Relaxed crystal structures

YZrSb (I4/mmm), relaxed in r2SCAN+rVV10:
{"group": "I4/mmm", "cell": {"a": 4.261, "c": 16.619}, "sites": [["Zr", "4c", 0, 0.5, 0], ["Y", "4e", 0, 0, 0.323], ["Sb", "4e", 0, 0, 0.1324]]}

Y3SbAs2 (P-3m1), relaxed in r2SCAN+rVV10:
{"group": "P-3m1", "cell": {"a": 4.178, "c": 10.337}, "sites": [["Sb", "1a", 0, 0, 0], ["Y", "2d", "1/3", "2/3", 0.182], ["As", "2d", "1/3", "2/3", 0.6603], ["Y", "1b", 0, 0, 0.5]]}

La3SbAs2 (P-3m1), relaxed in r2SCAN+rVV10:
{"group": "P-3m1", "cell": {"a": 4.44, "c": 10.942}, "sites": [["Sb", "1a", 0, 0, 0], ["La", "2d", "1/3", "2/3", 0.1798], ["As", "2d", "1/3", "2/3", 0.6607], ["La", "1b", 0, 0, 0.5]]}

LaIrSb (Pnma), relaxed in r2SCAN+rVV10:
{"group": "Pnma", "cell": {"a": 7.527, "b": 4.623, "c": 7.954}, "sites": [["La", "4c", 0.0177, 0.25, 0.6904], ["Ir", "4c", 0.2992, 0.25, 0.4076], ["Sb", "4c", 0.1735, 0.25, 0.0854]]}

La3SbAs2 (P4/nmm), relaxed in r2SCAN+rVV10:
{"group": "P4/nmm", "origin": 2, "cell": {"a": 4.46, "c": 18.857}, "sites": [["La", "2c", 0.25, 0.25, 0.0906], ["As", "2c", 0.25, 0.25, 0.2552], ["La", "2c", 0.25, 0.25, 0.4184], ["As", "2c", 0.25, 0.25, 0.581], ["La", "2c", 0.25, 0.25, 0.7423], ["Sb", "2c", 0.25, 0.25, 0.9154]]}

La5SbAs4 (P4/nmm), relaxed in r2SCAN+rVV10:
{"group": "P4/nmm", "origin": 2, "cell": {"a": 4.423, "c": 31.205}, "sites": [["La", "2c", 0.25, 0.25, 0.055], ["As", "2c", 0.25, 0.25, 0.1545], ["La", "2c", 0.25, 0.25, 0.2536], ["As", "2c", 0.25, 0.25, 0.352], ["La", "2c", 0.25, 0.25, 0.4507], ["As", "2c", 0.25, 0.25, 0.5493], ["La", "2c", 0.25, 0.25, 0.6477], ["As", "2c", 0.25, 0.25, 0.7464], ["La", "2c", 0.25, 0.25, 0.8439], ["Sb", "2c", 0.25, 0.25, 0.9489]]}

NbSiSb (P4/nmm), relaxed in r2SCAN+rVV10:
{"group": "P4/nmm", "origin": 2, "cell": {"a": 3.645, "c": 8.191}, "sites": [["Si", "2a", 0.75, 0.25, 0], ["Nb", "2c", 0.25, 0.25, 0.2395], ["Sb", "2c", 0.25, 0.25, 0.616]]}
